Relaxed structures: R-3m NiCl2(0001) on Fd-3m Si(111)

4 cells of NiCl2(0001) on 3 of Si(111), with [1-210] along [1-21]; the film is strained by −3.5% and −3.5% in the plane and +3.8% along its normal. The learned potential PET-MAD placed the film on the substrate, for up to three pairs of terminations. DFT then relaxed up to 6 Å on each side of the interface, with the rest of the substrate held and the rest of the film rigid, and the same atoms of each slab alone.

The interface (32 Cl, 3 H, 16 Ni and 48 Si atoms), relaxed in r2SCAN+rVV10:
99
Lattice="0 6.6516 0 -5.7604 -3.3258 0 0 0 61.44" pbc="T T F"
H -3.829 0.006 6.742
H -5.749 3.332 6.742
H -1.909 3.332 6.742
Si -3.832 0.004 8.235
Si -5.752 3.33 8.235
Si -1.911 3.33 8.235
Si -5.753 1.111 8.992
Si -1.913 1.111 8.992
Si -3.833 4.437 8.992
Si -5.751 1.112 11.341
Si -1.911 1.112 11.341
Si -3.831 4.438 11.341
Si -5.751 -1.106 12.12
Si -3.831 2.22 12.12
Si -1.911 5.546 12.12
Si -1.92 -1.109 14.467
Si -3.84 2.217 14.467
Si 0 2.217 14.467
Si -3.84 0 15.251
Si 0 0 15.251
Si -1.92 3.326 15.251
Si -3.84 0 17.602
Si 0 0 17.602
Si -1.92 3.326 17.602
Si -3.84 -2.217 18.386
Si -1.92 1.109 18.386
Si 0 4.434 18.386
Si -3.84 -2.217 20.738
Si -1.92 1.109 20.738
Si 0 4.434 20.738
Si -1.92 -1.109 21.522
Si -3.84 2.217 21.522
Si 0 2.217 21.522
Si -1.92 -1.109 23.873
Si -3.84 2.217 23.873
Si 0 2.217 23.873
Si -3.84 0 24.657
Si 0 0 24.657
Si -1.92 3.326 24.657
Si -3.846 0.001 27.014
Si -1.928 3.322 27.014
Si -0.003 6.647 27.014
Si -3.844 -2.216 27.794
Si -1.924 1.102 27.794
Si -0.01 4.431 27.796
Si -3.854 -2.213 30.172
Si -1.923 1.106 30.171
Si -0.013 4.426 30.173
Si -3.85 2.215 30.844
Si -1.93 -1.111 30.872
Si -0.01 2.215 30.899
Cl -3.855 -1.118 34.184
Cl -0.972 0.544 34.183
Cl -3.854 2.206 34.198
Cl -0.974 3.868 34.183
Ni -2.892 0.541 35.574
Ni -0.014 2.207 35.566
Ni -2.892 3.873 35.574
Ni -0.017 5.532 35.574
Cl -4.814 0.543 36.934
Cl -1.933 2.207 36.934
Cl -4.815 3.871 36.934
Cl -1.934 5.532 36.938
Cl -2.893 0.544 40.068
Cl -0.013 2.207 40.068
Cl -2.893 3.87 40.068
Cl -0.013 5.533 40.068
Ni -4.814 0.544 41.438
Ni -1.933 2.207 41.438
Ni -4.814 3.87 41.438
Ni -1.933 5.533 41.438
Cl -3.853 -1.119 42.807
Cl -0.973 0.544 42.807
Cl -3.853 2.207 42.807
Cl -0.973 3.87 42.807
Cl -4.814 0.544 45.985
Cl -1.933 2.207 45.985
Cl -4.814 3.87 45.985
Cl -1.933 5.533 45.985
Ni -3.853 -1.119 47.355
Ni -0.973 0.544 47.355
Ni -3.853 2.207 47.355
Ni -0.973 3.87 47.355
Cl -2.893 0.544 48.724
Cl -0.013 2.207 48.724
Cl -2.893 3.87 48.724
Cl -0.013 5.533 48.724
Cl -3.853 -1.119 51.902
Cl -0.973 0.544 51.902
Cl -3.853 2.207 51.902
Cl -0.973 3.87 51.902
Ni -2.893 0.544 53.272
Ni -0.013 2.207 53.272
Ni -2.893 3.87 53.272
Ni -0.013 5.533 53.272
Cl -4.814 0.544 54.641
Cl -1.933 2.207 54.641
Cl -4.814 3.87 54.641
Cl -1.933 5.533 54.641

The strained slab of R-3m NiCl2(0001) alone (32 Cl and 16 Ni atoms), relaxed in r2SCAN+rVV10:
48
Lattice="0 6.6516 0 -5.7604 -3.3258 0 0 0 33.6" pbc="T T F"
Cl -3.853 -1.119 6.555
Cl -0.973 0.544 6.555
Cl -3.853 2.207 6.555
Cl -0.973 3.87 6.555
Ni -2.893 0.544 7.925
Ni -0.013 2.207 7.925
Ni -2.893 3.87 7.925
Ni -0.013 5.533 7.925
Cl -4.814 0.544 9.294
Cl -1.933 2.207 9.294
Cl -4.814 3.87 9.294
Cl -1.933 5.533 9.294
Cl -2.893 0.544 12.472
Cl -0.013 2.207 12.472
Cl -2.893 3.87 12.472
Cl -0.013 5.533 12.472
Ni -4.814 0.544 13.842
Ni -1.933 2.207 13.842
Ni -4.814 3.87 13.842
Ni -1.933 5.533 13.842
Cl -3.853 -1.119 15.211
Cl -0.973 0.544 15.211
Cl -3.853 2.207 15.211
Cl -0.973 3.87 15.211
Cl -4.814 0.544 18.389
Cl -1.933 2.207 18.389
Cl -4.814 3.87 18.389
Cl -1.933 5.533 18.389
Ni -3.853 -1.119 19.758
Ni -0.973 0.544 19.758
Ni -3.853 2.207 19.758
Ni -0.973 3.87 19.758
Cl -2.893 0.544 21.128
Cl -0.013 2.207 21.128
Cl -2.893 3.87 21.128
Cl -0.013 5.533 21.128
Cl -3.853 -1.119 24.306
Cl -0.973 0.544 24.306
Cl -3.853 2.207 24.306
Cl -0.973 3.87 24.306
Ni -2.893 0.544 25.675
Ni -0.013 2.207 25.675
Ni -2.893 3.87 25.675
Ni -0.013 5.533 25.675
Cl -4.814 0.544 27.045
Cl -1.933 2.207 27.045
Cl -4.814 3.87 27.045
Cl -1.933 5.533 27.045
